Relaxed structures: amorphous SiO2/HfO2 with an oxide layer of 75% Tb and 25% Th

Each slab has the added oxide between SiO2 below and HfO2 above. Learned potentials melted, quenched and relaxed it. DFT then relaxed only its middle, for up to 12 steps.

A slab (Hf24O109Si24Tb6Th2), relaxed in r2SCAN:
165
Lattice="10.5 0 0 0 10.5 0 0 0 29" pbc="T T F"
O 7.487 4.775 5.014
O 4.785 4.361 5.124
O 6.222 2.207 5.287
O 9.976 4.324 5.448
O 2.153 3.563 5.484
O 9.567 6.902 5.479
Si 6.265 3.812 5.573
O 1.538 8.068 5.7
O 0.274 1.742 5.773
Si 8.825 5.439 5.777
O 6.051 10.086 5.846
O 8.296 1.01 5.94
O 9.984 9.557 5.868
Si 0.625 3.317 6.018
Si 3.409 4.463 6.006
O 2.889 5.972 6.028
O 4.306 8.141 6.104
Si 10.488 8.053 6.218
Si 6.728 1.001 6.27
Si 9.77 0.587 6.361
Si 2.859 7.511 6.468
Si 5.507 8.925 6.85
O 6.395 3.799 7.193
O 8.242 5.737 7.264
O 6.797 7.999 7.288
O 3.838 4.085 7.54
O 0.604 3.731 7.572
O 6.477 1.127 7.898
O 0.049 7.833 7.869
O 9.853 0.628 7.968
Si 7.15 6.618 8.081
O 2.609 7.785 8.052
Si 5.287 4.387 8.203
O 4.895 9.647 8.168
O 5.663 5.964 8.269
Si 1.282 8.34 8.788
Si 6.016 0.021 8.98
O 1.3 9.916 9.101
Si 0.724 3.59 9.192
Si 0.181 0.587 9.348
O 7.32 9.617 9.353
O 7.83 6.99 9.539
O 0.873 2.015 9.56
O 5.348 3.697 9.665
O 2.138 4.186 9.775
O 10.051 4.399 9.906
O 1.043 7.561 10.202
O 5.428 0.67 10.309
Si 7.357 8.364 10.394
O 3.48 6.375 10.583
O 9.8 0.297 10.659
Si 2.757 4.963 11.018
Tb 9.727 6.122 11.07
O 6.01 8.224 11.154
Si 5.386 3.747 11.281
Si 2.286 7.278 11.281
O 8.694 8.557 11.349
O 6.516 4.767 11.739
O 3.844 4.055 11.813
Si 5.921 0.785 11.858
O 1.554 5.813 11.855
Si 8.975 10.134 11.893
O 7.482 0.321 12.008
O 2.713 8.58 12.001
O 5.731 2.401 12.123
O 8.734 5.529 12.794
O 4.914 0.15 12.904
Tb 4.787 8.356 12.96
Si 7.21 5.261 13.157
O 9.738 10.137 13.281
O 6.302 6.51 13.585
O 3.525 6.692 13.849
Tb 4.117 2.205 14.3
O 1.777 2.525 14.347
Tb 1.221 0.308 14.428
O 6.952 4.13 14.397
O 2.175 8.791 14.803
O 8.534 1.823 14.864
Si 2.358 7.176 14.864
O 1.22 6.063 15.029
O 5.178 8.712 15.083
Si 7.313 2.741 15.309
O 3.739 4.141 15.342
Tb 8.578 9.878 15.448
O 3.297 0.649 15.508
O 5.954 1.869 15.484
O 9.529 8.009 15.492
Th 5.179 5.966 15.558
Hf 1.659 4.031 15.709
O 10.423 0.272 16.017
O 10.205 4.184 16.102
O 3.158 7.176 16.326
Hf 3.819 9.351 16.301
O 6.877 6.899 16.425
Tb 9.781 2.164 16.92
O 7.601 3.054 16.913
Th 9.975 6.544 16.922
O 1.587 2.574 17.26
O 8.012 0.335 17.572
O 4.833 0.188 17.734
O 1.707 5.195 17.715
O 2.231 10.106 17.692
Hf 6.393 1.637 17.938
O 4.674 2.746 17.854
O 4.724 8.122 17.916
O 8.248 5.473 18.034
O 4.869 5.564 17.966
Hf 3.074 1.51 18.115
O 1.106 7.702 18.349
O 8.591 8.069 18.292
Hf 3.012 6.796 18.411
Hf 6.768 6.895 18.397
O 9.958 2.989 19.041
Hf 8.233 9.687 19.334
O 6.666 3.032 19.403
Hf 1.218 4.095 19.368
Hf 4.798 4.122 19.41
Hf 1.453 9.38 19.389
Hf 8.393 4.208 19.496
Hf 4.821 9.449 19.474
O 2.919 2.966 19.584
O 6.556 8.415 19.731
O 6.508 0.419 19.782
O 3.13 8.242 19.85
O 10.128 10.342 19.765
O 3.106 0.339 19.897
O 10.157 5.392 19.934
O 3.091 5.462 19.927
O 6.542 5.515 19.953
O 1.335 4.343 21.555
O 4.838 4.339 21.553
O 8.333 4.341 21.552
O 1.34 9.592 21.559
O 4.833 9.591 21.553
O 8.335 9.59 21.556
O 8.335 1.617 21.75
O 1.336 6.87 21.75
O 4.836 6.868 21.747
O 1.335 1.62 21.751
O 4.833 1.619 21.752
O 8.336 6.869 21.75
Hf 3.084 0.505 22.041
Hf 6.583 0.506 22.038
Hf 10.085 0.507 22.04
Hf 3.085 5.756 22.036
Hf 6.585 5.756 22.036
Hf 10.085 5.757 22.037
Hf 1.335 3.093 23.14
Hf 4.835 3.093 23.14
Hf 8.334 3.094 23.137
Hf 1.337 8.341 23.142
Hf 4.836 8.342 23.138
Hf 8.336 8.342 23.141
O 3.086 4.388 23.512
O 6.585 4.39 23.514
O 10.082 4.389 23.511
O 3.088 9.637 23.518
O 6.582 9.639 23.512
O 10.084 9.638 23.515
O 3.083 1.946 23.567
O 6.585 1.947 23.562
O 10.084 1.948 23.564
O 3.087 7.195 23.562
O 6.586 7.197 23.562
O 10.086 7.197 23.564

A slab (Hf24O109Si24Tb6Th2), relaxed in r2SCAN:
165
Lattice="10.5 0 0 0 10.5 0 0 0 29" pbc="T T F"
O 8.751 1.072 5.021
O 0.899 1.515 5.138
O 9.747 3.645 5.229
O 7.981 8.925 5.299
O 6.188 0.344 5.499
O 9.071 6.394 5.505
O 3.649 1.097 5.553
Si 9.928 2.061 5.609
Si 7.746 10.481 5.739
O 7.373 4.471 5.878
Si 8.949 4.845 6.011
Si 2.13 1.106 6.137
Si 8.864 7.868 6.18
O 10.311 8.581 6.26
Si 5.07 1.144 6.351
O 5.533 2.681 6.518
O 1.906 10.106 6.713
Si 6.373 3.944 7.028
O 9.815 1.931 7.238
O 8.029 0.079 7.344
O 2.064 2.247 7.27
O 5.334 5.141 7.369
Si 0.784 9.171 7.396
O 9.45 4.824 7.568
O 8.181 7.773 7.665
O 4.922 0.519 7.852
O 1.421 7.861 8.082
Si 9.256 0.728 8.177
O 7.304 3.575 8.322
O 10.433 10.126 8.409
O 3.167 4.187 8.518
Si 4.35 5.271 8.638
Si 2.384 2.801 8.733
O 3.718 6.763 8.717
Si 8.472 4.6 8.87
Si 2.246 7.205 9.271
Si 8.283 7.536 9.316
Si 4.619 0.772 9.41
O 7.815 5.979 9.382
O 3.366 1.778 9.514
O 1.033 2.865 9.601
O 8.888 1.157 9.66
O 5.243 5.139 9.97
O 4.311 9.812 10.029
O 9.306 4.064 10.123
O 1.527 6.011 10.129
O 7.187 8.48 10.131
O 9.628 7.777 10.181
O 5.822 1.403 10.334
O 2.376 8.266 10.494
Si 0.034 3.297 10.804
Si 9.627 0.704 11.044
Si 3.8 8.763 11.123
O 0.491 10.383 11.09
O 4.724 7.445 11.322
Si 4.92 5.838 11.393
Si 1.858 5.443 11.62
Si 7.338 9.075 11.642
O 9.912 2.132 11.74
O 3.433 5.076 11.71
O 8.58 10.155 11.738
O 0.927 4.174 11.816
Si 5.757 1.074 11.939
O 6.053 9.971 12.079
Th 0.14 8.518 12.179
O 4.143 1.311 12.303
O 5.811 5.266 12.549
O 3.318 9.316 12.547
O 7.606 8.008 12.822
O 1.567 6.417 12.931
O 6.432 2.023 13.024
Tb 4.69 3.594 13.283
Si 3.518 0.208 13.395
O 2.153 0.683 14.007
O 10.048 9.213 13.988
O 0.412 4.623 14.506
Si 1.66 5.616 14.498
O 4.609 0.073 14.587
O 3.17 4.986 14.585
Hf 7.084 8.254 14.81
O 5.821 3.862 15.038
O 7.528 10.061 15.278
Tb 6.426 1.505 15.495
O 5.443 7.34 15.506
Tb 9.938 0.141 15.724
O 1.272 6.612 15.734
Tb 9.717 5.536 16.034
O 8.261 7.263 16.035
Tb 2.849 0.479 16.129
O 1.077 1.857 16.241
O 8.468 2.027 16.349
Th 4.846 5.33 16.27
O 1.226 9.56 16.284
O 4.492 2.006 16.519
Tb 1.392 7.996 17.623
O 10.005 4.089 17.692
O 9.521 9.418 17.739
O 3.117 4.005 17.789
Hf 1.246 2.851 17.864
O 6.361 3.875 17.902
O 3.376 6.602 17.879
O 3.423 9.304 17.863
O 6.396 6.501 18.031
O 9.97 6.685 17.999
O 6.508 9.076 17.98
O 6.526 1.348 18.087
Hf 8.198 7.877 18.229
Hf 8.291 2.556 18.252
Hf 4.721 2.574 18.401
Hf 4.877 7.95 18.463
O 2.697 1.495 18.559
O 10.249 1.645 18.677
Hf 2.983 5.296 19.518
Hf 10.082 5.31 19.526
Hf 9.862 10.367 19.523
Hf 6.523 5.167 19.576
O 1.246 9.658 19.613
Hf 3.134 10.35 19.6
Hf 6.555 10.456 19.574
O 1.261 4.087 19.667
O 8.315 4.111 19.652
O 4.706 4.124 19.833
O 8.21 9.216 19.88
O 4.799 1.286 20.021
O 8.194 1.294 20
O 1.326 6.621 19.965
O 8.237 6.619 19.95
O 4.85 9.265 19.991
O 4.764 6.642 20.058
O 3.013 0.239 21.673
O 6.517 0.238 21.674
O 10.012 0.244 21.675
O 3.011 5.487 21.677
O 6.513 5.488 21.675
O 10.02 5.495 21.68
O 3.014 2.765 21.87
O 6.516 2.764 21.869
O 10.015 2.772 21.866
O 3.014 8.014 21.872
O 6.516 8.014 21.87
O 10.016 8.02 21.869
Hf 1.262 1.653 22.155
Hf 4.764 1.651 22.157
Hf 8.266 1.652 22.159
Hf 1.264 6.901 22.164
Hf 4.764 6.901 22.161
Hf 8.267 6.903 22.16
Hf 3.014 4.236 23.261
Hf 6.515 4.236 23.259
Hf 10.016 4.238 23.261
Hf 3.016 9.488 23.258
Hf 6.517 9.487 23.258
Hf 10.016 9.49 23.259
O 1.263 0.282 23.628
O 4.764 0.28 23.63
O 8.263 0.281 23.634
O 1.265 5.531 23.64
O 4.763 5.529 23.633
O 8.262 5.53 23.631
O 1.263 3.088 23.685
O 4.765 3.088 23.683
O 8.267 3.089 23.687
O 1.265 8.341 23.688
O 4.766 8.339 23.684
O 8.267 8.339 23.686

A slab (Hf24O109Si24Tb6Th2), relaxed in r2SCAN:
165
Lattice="10.5 0 0 0 10.5 0 0 0 30" pbc="T T F"
O 8.5 3.417 5.166
O 6.526 1.433 5.685
Si 7.221 2.867 6.086
O 3.839 0.305 6.254
O 5.876 3.805 6.299
Si 9.366 3.855 6.556
Si 5.399 0.698 6.651
O 9.153 5.465 6.708
O 0.466 3.497 6.776
O 6.089 9.77 6.919
O 1.533 9.385 7.105
Si 2.679 0.043 7.402
O 8.234 2.994 7.438
O 3.312 3.668 7.399
O 7.688 7.738 7.496
O 1.906 1.447 7.634
Si 4.943 3.433 7.609
Si 1.785 3.06 7.701
O 5.182 1.82 7.841
Si 8.811 6.591 7.829
O 10.291 7.312 8.021
Si 6.584 8.789 8.086
Si 1.046 8.331 8.284
O 2.461 7.602 8.727
O 5.242 8.067 8.709
O 3.459 9.999 8.748
O 5.672 4.279 8.789
O 8.081 5.749 9.026
O 7.314 9.8 9.135
O 1.367 3.552 9.197
Si 3.756 8.474 9.28
O 0.505 9.265 9.498
Si 6.844 4.944 9.743
O 3.259 5.043 10.547
Si 2.165 3.805 10.607
Si 7.531 10.464 10.565
O 7.176 1.528 10.746
O 7.689 3.982 10.707
O 5.868 5.808 10.774
O 3.695 8.459 10.908
Si 10.242 9.179 10.911
O 9.059 10.278 10.965
O 3.009 2.53 11.223
O 9.666 7.794 11.463
O 6.499 9.669 11.523
O 1 4.182 11.636
Si 4.501 5.388 11.553
Si 7.865 2.697 11.658
O 0.916 9.803 11.827
O 9.29 2.246 12.187
O 4.962 1.174 12.426
Si 4.026 2.491 12.514
O 4.681 4.046 12.483
Si 3.734 8.182 12.505
O 4.148 6.592 12.629
Si 5.815 10.337 12.831
O 7.046 3.009 13.059
Si 0.713 4.396 13.191
O 4.786 9.148 13.277
Tb 8.865 7.118 13.365
O 2.384 8.468 13.406
Si 1.15 9.567 13.375
O 9.833 5.207 13.455
O 7.013 0.027 13.911
O 3.414 2.544 13.995
O 1.849 5.271 13.977
O 10.22 9.006 14.033
O 1.197 0.492 14.072
Tb 9.477 1.503 14.152
O 0.552 3.086 14.181
Si 7.186 3.757 14.495
O 6.819 5.335 14.451
O 7.365 7.898 14.865
Tb 3.665 4.543 14.978
O 8.611 3.36 15.135
O 9.979 7.056 15.426
O 5.968 3.141 15.459
Tb 2.111 1.705 15.636
Si 10.261 8.626 15.709
Hf 6.816 9.658 15.806
O 5.272 0.537 15.873
Th 10.496 4.87 15.924
Hf 6.565 6.544 16.137
O 1.254 8.972 16.214
O 2.12 3.809 16.281
O 5.354 8.283 16.325
O 8.968 9.442 16.321
O 7.648 1.186 16.36
Si 6.121 1.807 16.405
O 4.73 5.729 16.632
O 8.347 5.576 16.834
Tb 3.126 7.884 16.78
O 0.359 1.186 16.994
O 1.371 6.254 17.143
O 3.132 0.838 17.316
O 5.642 2.105 17.917
Tb 8.992 0.557 18.101
O 6.64 6.802 18.305
O 6.556 9.967 18.304
Hf 1.541 0.275 18.485
O 3.205 9.269 18.573
O 10.466 9.409 18.617
Hf 4.646 0.485 18.733
O 10.242 4.513 18.66
O 3.316 6.788 18.702
O 3.351 4.248 18.826
O 6.666 4.357 18.807
Hf 8.335 5.491 18.8
Hf 1.698 5.472 18.908
Hf 4.978 5.588 18.941
O 0.291 1.475 19.574
O 8.343 2.106 19.628
O 2.888 1.246 19.715
O 8.859 7.135 19.768
Th 6.793 8.469 19.993
O 1.343 6.971 20.221
Hf 6.72 3.001 20.275
Hf 10.12 3.121 20.267
Hf 3.234 8.187 20.292
Hf 10.341 8.444 20.309
O 5.169 1.78 20.361
Hf 3.412 2.984 20.382
O 5.021 7.011 20.411
O 4.838 9.633 20.602
O 1.511 4.058 20.679
O 5.02 4.353 20.768
O 8.466 4.405 20.754
O 1.594 9.526 20.767
O 8.638 9.631 20.753
O 3.267 3.174 22.415
O 6.764 3.178 22.418
O 10.27 3.182 22.413
O 3.269 8.426 22.406
O 6.769 8.43 22.41
O 10.268 8.432 22.414
O 3.27 0.453 22.608
O 6.771 0.457 22.603
O 10.27 0.458 22.6
O 3.268 5.7 22.602
O 6.77 5.705 22.605
O 10.267 5.709 22.611
Hf 1.515 4.59 22.897
Hf 5.018 4.585 22.896
Hf 8.519 4.592 22.898
Hf 1.519 9.84 22.892
Hf 5.02 9.839 22.892
Hf 8.52 9.841 22.893
Hf 3.269 1.923 23.999
Hf 6.77 1.923 23.998
Hf 10.27 1.925 23.995
Hf 3.27 7.173 23.99
Hf 6.77 7.176 23.993
Hf 10.269 7.179 23.999
O 1.518 0.775 24.421
O 5.022 0.776 24.42
O 8.52 0.775 24.421
O 1.515 3.217 24.371
O 5.015 3.218 24.375
O 8.521 3.217 24.369
O 1.521 6.028 24.422
O 5.019 6.027 24.416
O 8.517 6.029 24.427
O 1.521 8.469 24.365
O 5.018 8.468 24.364
O 8.518 8.47 24.366

A slab (Hf24O109Si24Tb6Th2), relaxed in r2SCAN:
165
Lattice="10.5 0 0 0 10.5 0 0 0 29" pbc="T T F"
O 1.021 2.878 5.111
O 8.848 3.365 5.091
O 9.662 0.844 5.241
O 8.934 8.699 5.238
O 3.728 3.622 5.276
O 1.872 5.429 5.298
O 8.555 5.945 5.32
O 5.6 1.878 5.579
Si 10.038 2.383 5.63
O 6.349 4.383 5.572
Si 2.183 3.877 5.706
Si 7.954 4.515 5.837
O 3.03 7.819 5.925
Si 5.149 3.364 6.024
Si 9.135 7.288 6.04
Si 8.817 10.15 5.973
O 4.617 9.996 6.093
O 7.244 10.468 6.09
O 0.26 7.228 6.217
Si 1.817 6.752 6.253
Si 5.798 0.552 6.469
Si 4.233 8.568 6.76
O 5.679 7.827 6.955
O 10.024 2.492 7.258
O 2.139 3.711 7.327
O 8.223 7.359 7.398
O 8.171 4.303 7.452
O 9.385 9.998 7.474
O 4.959 3.397 7.652
O 2.187 6.271 7.764
O 5.723 0.973 8.051
Si 6.803 7.678 8.124
Si 9.48 3.697 8.2
O 0.044 4.913 8.303
O 3.749 8.803 8.274
O 1.15 9.013 8.271
Si 1.66 4.864 8.359
Si 5.227 2.308 8.788
Si 10.202 9.527 8.755
O 6.341 6.446 9.094
O 6.969 8.951 9.128
Si 2.476 8.921 9.243
O 3.848 2.046 9.545
O 10.332 0.327 9.684
O 8.958 3.323 9.699
O 9.438 8.414 9.703
O 6.346 2.765 9.83
O 2.296 4.538 9.8
O 2.506 10.328 10.021
O 2.615 7.759 10.37
Si 8.017 8.786 10.398
Si 3.068 1.173 10.64
Si 7.565 3.451 10.612
Si 6.346 6.361 10.716
O 1.777 2.182 11.037
O 7.059 4.929 11.106
Si 2.192 3.789 11.23
O 4.859 6.586 11.344
O 7.391 7.517 11.259
O 8.051 10.089 11.348
Tb 9.95 1.279 11.502
Si 3.488 7.463 11.742
O 3.984 0.832 11.898
O 7.997 2.548 11.858
O 0.965 4.499 11.998
O 3.579 3.807 12.051
O 3.896 8.785 12.531
O 2.446 6.584 12.693
Th 6.152 0.173 12.752
Si 1.03 5.795 13.012
O 10.161 6.586 13.041
O 0.587 0.021 13.067
O 5.628 2.523 13.313
Si 4.124 3.171 13.489
O 10.07 2.411 13.633
Tb 2.819 10.409 13.771
O 6.853 8.696 13.879
O 7.964 0.834 14.075
O 3.028 2.11 14.075
Tb 7.795 3.006 14.118
Tb 8.591 7.415 14.331
O 1.274 5.112 14.5
Hf 9.845 0.276 14.59
O 4.223 4.354 14.62
O 4.984 10.418 14.579
Hf 0.517 3.277 15.141
O 9.627 8.961 15.134
O 4.013 7.965 15.549
Hf 5.884 8.883 15.59
O 9.242 3.873 15.756
Tb 2.984 5.884 15.782
O 0.223 1.35 16.023
O 6.624 3.249 15.987
O 2.335 10.088 16.061
O 7.229 7.254 16.21
O 2.104 3.133 16.415
Tb 4.489 3.061 16.551
Si 2.913 8.667 16.64
O 6.824 10.162 16.73
O 1.859 7.485 16.787
Hf 1.731 1.319 17.445
O 4.023 5.045 17.553
Th 7.859 3.643 17.736
O 3.667 1.475 17.904
O 3.925 8.967 17.874
O 9.293 5.557 17.98
Hf 7.847 7.056 18.129
O 9.107 8.724 18.154
O 8.609 1.54 18.252
Hf 7.632 10.228 18.491
O 5.754 3.078 18.609
O 0.93 2.639 18.755
O 6.651 5.542 18.76
O 0.802 0.021 18.909
O 6.599 8.379 18.968
Hf 4.766 5.137 19.394
O 6.052 0.274 19.564
O 0.97 7.076 19.594
Hf 10.456 8.803 19.627
Hf 4.625 1.715 19.659
Hf 10.04 1.7 19.698
Hf 10.273 5.542 19.712
Hf 4.768 8.885 19.654
O 9.154 3.577 20.063
O 4.101 6.967 20.054
O 8.943 6.972 20.148
O 3.75 3.538 20.204
O 9.019 10.374 20.205
O 3.602 10.482 20.241
O 4.948 1.758 21.816
O 10.196 1.755 21.796
O 10.196 5.25 21.8
O 4.946 5.256 21.815
O 4.949 8.752 21.814
O 10.196 8.755 21.798
O 2.42 1.754 22.003
O 7.667 1.751 22
O 2.422 5.25 22.006
O 7.667 5.252 21.993
O 2.423 8.755 22.005
O 7.668 8.751 21.99
Hf 3.537 0.005 22.297
Hf 8.785 0.001 22.277
Hf 3.538 3.502 22.301
Hf 8.785 3.502 22.278
Hf 3.539 7.003 22.298
Hf 8.787 7.001 22.278
Hf 6.203 1.75 23.397
Hf 0.944 1.751 23.386
Hf 0.948 5.249 23.388
Hf 6.204 5.251 23.395
Hf 6.205 8.749 23.393
Hf 0.948 8.752 23.386
O 2.093 0.002 23.819
O 4.908 0.005 23.77
O 10.152 0.007 23.752
O 2.096 3.499 23.822
O 4.909 3.506 23.775
O 7.352 3.503 23.811
O 10.153 3.501 23.753
O 2.094 7.002 23.815
O 4.908 7.003 23.774
O 7.352 7.002 23.809
O 10.155 7.003 23.752
O 7.351 10.496 23.811

A slab (Hf24O109Si24Tb6Th2), relaxed in r2SCAN:
165
Lattice="10.5 0 0 0 10.5 0 0 0 29" pbc="T T F"
O 0.058 4.29 5.077
O 0.013 8.662 5.069
O 8.322 10.027 5.148
O 9.067 2.102 5.186
O 1.52 6.485 5.32
O 8.272 7.332 5.343
O 2.605 4.09 5.442
O 2.578 8.879 5.409
O 6.614 1.457 5.467
O 8.034 4.657 5.539
Si 9.26 3.594 5.746
Si 9.034 8.709 5.719
Si 8.101 0.973 5.822
Si 1.323 4.971 5.817
Si 1.286 8.006 5.797
O 4.821 10.1 5.832
O 4.25 2.17 5.926
O 4.728 7.453 5.963
Si 5.319 1.043 6.322
O 4.949 4.838 6.265
Si 8.076 6.075 6.346
Si 3.943 8.838 6.259
Si 3.852 3.66 6.355
Si 5.199 6.271 6.969
O 6.773 6.34 7.23
O 9.126 8.83 7.343
O 8.233 0.871 7.445
O 9.481 3.463 7.363
O 1.112 4.947 7.445
O 9.29 6.03 7.428
O 1.049 8.034 7.41
O 3.565 8.89 7.838
O 5.707 0.946 7.913
O 3.523 3.583 7.915
Si 10.117 4.784 8.067
Si 10.39 8.672 8.346
O 4.507 6.543 8.416
Si 7.152 0.854 8.664
O 1.491 1.993 8.691
O 0.352 10.158 8.727
Si 4.143 7.966 9.038
Si 2.864 2.829 9.195
O 7.47 10.018 9.457
Si 0.649 0.954 9.603
O 5.546 8.432 9.633
O 7.342 2.039 9.741
O 10.055 4.735 9.658
O 9.822 7.972 9.713
O 4.014 1.843 9.897
O 9.837 1.586 10.294
O 2.458 3.855 10.326
O 3.191 7.856 10.336
Si 6.426 9.408 10.507
O 1.599 0.447 10.806
Si 8.432 2.045 10.97
Si 8.964 7.798 11.093
O 5.464 0.001 11.22
Si 9.47 4.88 11.18
O 8.566 6.24 11.211
Si 4.703 1.495 11.322
O 7.489 8.58 11.433
O 8.538 3.581 11.498
Si 3.398 7.928 11.939
O 5.702 2.52 12.027
O 8.024 1.116 12.247
Tb 2.236 4.758 12.196
Si 2.168 0.394 12.283
O 0.131 5.012 12.261
O 9.763 8.443 12.328
O 3.468 1.331 12.425
O 4.874 7.589 12.541
O 2.83 9.373 12.459
O 2.337 6.937 12.608
O 1.032 0.45 13.41
Tb 8.079 9.572 13.614
Hf 6.711 2.053 13.746
Tb 1.011 8.508 13.662
O 2.098 3.928 14.107
Si 5.311 7.324 14.13
O 6.185 0.254 14.432
O 6.799 7.865 14.486
O 4.87 2.532 14.631
O 5.157 5.781 14.671
O 8.634 0.847 14.944
O 4.267 8.206 15.045
O 9.706 8.903 15.034
O 7.238 3.385 15.155
O 1.245 6.914 15.229
Hf 0.852 4.755 15.308
O 2.093 9.628 15.432
Th 4.181 0.457 15.689
O 10.117 3.179 15.682
Th 0.34 1.002 15.759
Hf 5.361 4.092 15.827
O 9.459 5.706 15.784
O 2.51 1.767 16.39
Hf 9.928 7.525 16.388
Hf 2.728 7.854 16.407
Tb 7.491 0.494 16.822
Hf 8.544 4.05 16.822
O 1.807 4.727 16.949
O 6.781 5.068 16.949
O 5.622 1.785 16.978
Tb 6.291 7.26 16.961
O 5.894 9.474 17.162
O 4.029 6.65 17.326
O 9.583 0.121 17.561
O 0.979 7.979 17.562
O 4.352 4.007 17.68
O 8.496 7.569 17.808
O 8.17 2.35 17.948
O 3.176 9.308 17.863
O 0.534 2.41 18.121
Hf 2.4 3.147 18.06
O 9.33 4.91 18.478
Hf 5.452 2.374 18.867
Hf 9.73 1.415 19.136
O 3.624 1.838 19.129
O 5.735 7.184 19.127
Hf 4.176 5.814 19.212
Tb 4.979 9.292 19.244
Hf 1.746 8.885 19.258
Hf 9.248 6.559 19.451
O 6.216 0.622 19.587
O 6.064 4.175 19.644
O 0.831 0.101 19.702
O 2.496 4.375 19.788
O 2.887 7.262 19.982
O 0.291 7.649 19.961
O 8.369 1.686 20.758
O 0.329 2.246 20.941
O 3.203 9.809 20.86
O 10.475 5.434 21.096
O 8.282 6.546 21.173
O 8.454 9.377 21.229
O 4.865 5.76 21.289
O 5.769 9.134 21.37
Hf 1.372 3.929 21.535
Hf 6.798 0.48 21.638
Hf 1.658 0.584 21.57
Hf 6.356 4.242 21.555
O 5.662 2.32 21.71
Hf 1.264 7.191 21.792
O 0.806 9.159 21.906
O 2.685 2.48 22.062
Hf 6.936 7.663 22.317
Hf 9.356 2.165 22.48
O 2.3 5.386 22.541
O 7.99 3.66 22.602
Hf 9.145 5.473 22.698
Hf 4.144 9.3 22.773
Hf 9.529 9.444 22.939
O 6.867 5.736 23.004
O 2.848 7.713 22.999
O 8.178 0.621 23.146
O 0.177 0.715 23.091
Hf 4.271 2.07 23.143
O 10.452 3.853 23.123
Hf 4.154 5.973 23.104
O 10.228 7.133 23.183
O 2.949 0.362 23.303
O 5.463 0.381 23.264
O 5.233 7.686 23.537
O 4.602 4.02 23.618
O 7.995 8.421 23.71
